Relaxed structures: P42/mnm SnO2(100) on P-4m2 InGaP2(100) [zincblende (110)]

3 cells of SnO2(100) on 2 of InGaP2(100), with [01-1] along [001]; the film is strained by +2.1% and −2.4% in the plane and +0.5% along its normal. The learned potential PET-MAD placed the film on the substrate, for up to three pairs of terminations. DFT then relaxed up to 6 Å on each side of the interface, with the rest of the substrate held and the rest of the film rigid, and the same atoms of each slab alone.

The strained slab of P42/mnm SnO2(100) alone (48 O and 24 Sn atoms), relaxed in r2SCAN+rVV10:
72
Lattice="0 5.7092 0 -7.9693 0 0 0 0 32" pbc="T T F"
O -4.004 0.843 6.61
O -6.661 2.746 6.61
O -1.347 4.65 6.61
Sn -2.323 0.391 7.62
Sn -4.979 2.294 7.62
Sn -7.636 4.197 7.62
O -0.368 0.341 8.477
O -3.024 2.244 8.477
O -5.68 4.147 8.477
O -5.718 1.232 9.163
O -0.405 3.136 9.162
O -3.062 5.039 9.162
Sn -7.6 1.402 10.038
Sn -2.287 3.305 10.038
Sn -4.944 5.208 10.038
O -1.49 1.603 10.938
O -4.146 3.506 10.938
O -6.803 5.409 10.938
O -4.144 0.654 11.513
O -6.8 2.557 11.513
O -1.487 4.46 11.513
Sn -2.29 0.447 12.417
Sn -4.946 2.35 12.417
Sn -7.603 4.253 12.417
O -0.445 0.234 13.34
O -3.101 2.137 13.34
O -5.758 4.04 13.34
O -5.756 1.185 13.883
O -0.444 3.088 13.883
O -3.1 4.991 13.883
Sn -7.602 1.397 14.806
Sn -2.289 3.301 14.806
Sn -4.946 5.204 14.806
O -1.479 1.61 15.727
O -4.135 3.513 15.727
O -6.792 5.416 15.727
O -4.137 0.658 16.274
O -6.793 2.561 16.274
O -1.48 4.464 16.274
Sn -2.29 0.447 17.194
Sn -4.946 2.35 17.194
Sn -7.603 4.253 17.194
O -0.445 0.234 18.117
O -3.101 2.137 18.117
O -5.758 4.04 18.117
O -5.756 1.185 18.66
O -0.444 3.088 18.66
O -3.1 4.991 18.66
Sn -7.602 1.397 19.584
Sn -2.289 3.301 19.584
Sn -4.946 5.204 19.584
O -1.486 1.606 20.487
O -4.143 3.509 20.487
O -6.799 5.412 20.487
O -4.143 0.651 21.065
O -6.8 2.554 21.065
O -1.487 4.457 21.065
Sn -2.284 0.451 21.965
Sn -4.94 2.354 21.965
Sn -7.597 4.257 21.965
O -0.404 0.279 22.84
O -3.06 2.182 22.84
O -5.717 4.085 22.84
O -5.677 1.29 23.527
O -0.364 3.193 23.527
O -3.021 5.096 23.527
Sn -7.632 1.346 24.386
Sn -2.32 3.249 24.386
Sn -4.976 5.152 24.386
O -1.338 1.808 25.401
O -3.994 3.711 25.401
O -6.651 5.614 25.401

The interface (12 Ga, 12 In, 48 O, 24 P and 24 Sn atoms), relaxed in r2SCAN+rVV10:
120
Lattice="0 5.7092 0 -7.9693 0 0 0 0 56" pbc="T T F"
P -3.989 1.449 6.603
P -0.005 1.449 6.603
Ga -5.981 2.497 7.297
Ga -1.996 2.497 7.297
In -7.968 0.016 8.74
In -3.983 0.016 8.74
P -5.977 4.179 8.915
P -1.992 4.179 8.915
P -7.968 1.523 10.824
P -3.983 1.523 10.824
Ga -5.975 2.837 10.888
Ga -1.99 2.837 10.888
In -3.985 0 12.847
In 0 0 12.847
P -5.977 4.161 12.847
P -1.992 4.161 12.847
P -3.985 1.548 14.839
P 0 1.548 14.839
Ga -5.977 2.855 14.839
Ga -1.992 2.855 14.839
In -3.985 0 16.831
In 0 0 16.831
P -5.977 4.161 16.831
P -1.992 4.161 16.831
P -3.985 1.548 18.824
P 0 1.548 18.824
Ga -5.977 2.855 18.824
Ga -1.992 2.855 18.824
In -3.985 0 20.816
In 0 0 20.816
P -5.977 4.161 20.816
P -1.992 4.161 20.816
P -3.985 1.548 22.808
P 0 1.548 22.808
Ga -5.977 2.855 22.808
Ga -1.992 2.855 22.808
In -4.009 0.012 24.801
In -0.045 0.037 24.834
P -6.014 4.197 24.776
P -2.022 4.17 24.801
P -4.042 1.576 26.79
P -0.05 1.649 26.815
Ga -6.004 2.921 26.771
Ga -2.076 2.91 26.819
In -7.85 5.634 28.6
P -2.094 4.421 28.683
In -4.354 5.675 28.69
P -6.086 3.901 28.878
O -1.879 3.541 30.063
O -5.317 1.124 30.25
O -0.048 0.008 30.794
Sn -3.482 1.931 31.439
Sn -6.18 0.111 31.692
Sn -0.772 4.026 31.694
O -6.847 4.038 32.447
O -4.307 0.238 32.515
O -1.512 2.348 32.51
O -6.903 1.281 33.149
O -4.252 3.147 33.059
O -1.644 5.178 33.078
Sn -0.831 1.166 34.026
Sn -6.069 2.967 34.023
Sn -3.479 4.873 34.006
O -2.679 0.896 34.913
O -7.942 2.832 34.922
O -5.327 4.681 34.928
O -5.306 1.834 35.508
O -2.648 3.736 35.473
O -0.013 5.67 35.479
Sn -6.116 0.15 36.4
Sn -3.46 2.053 36.4
Sn -0.803 3.956 36.4
O -4.271 0.364 37.323
O -1.615 2.267 37.323
O -6.927 4.17 37.323
O -6.926 1.315 37.866
O -4.27 3.219 37.866
O -1.613 5.122 37.866
Sn -0.803 1.103 38.789
Sn -6.115 3.006 38.789
Sn -3.459 4.909 38.789
O -2.648 0.891 39.71
O -7.961 2.794 39.71
O -5.305 4.697 39.71
O -5.306 1.843 40.258
O -2.65 3.746 40.258
O -7.963 5.649 40.258
Sn -6.116 0.15 41.177
Sn -3.46 2.053 41.177
Sn -0.803 3.956 41.177
O -4.271 0.364 42.1
O -1.615 2.267 42.1
O -6.927 4.17 42.1
O -6.926 1.315 42.644
O -4.27 3.219 42.644
O -1.613 5.122 42.644
Sn -0.803 1.103 43.567
Sn -6.115 3.006 43.567
Sn -3.459 4.909 43.567
O -2.656 0.894 44.47
O 0.001 2.798 44.47
O -5.312 4.701 44.47
O -5.313 1.85 45.048
O -2.657 3.753 45.048
O 0 5.656 45.048
Sn -6.11 0.146 45.948
Sn -3.454 2.05 45.948
Sn -0.797 3.953 45.948
O -4.23 0.319 46.823
O -1.574 2.222 46.823
O -6.886 4.125 46.823
O -6.847 1.21 47.51
O -4.19 3.113 47.51
O -1.534 5.016 47.51
Sn -0.833 1.155 48.369
Sn -6.146 3.058 48.369
Sn -3.489 4.961 48.369
O -2.508 0.693 49.384
O -7.821 2.596 49.384
O -5.164 4.499 49.384
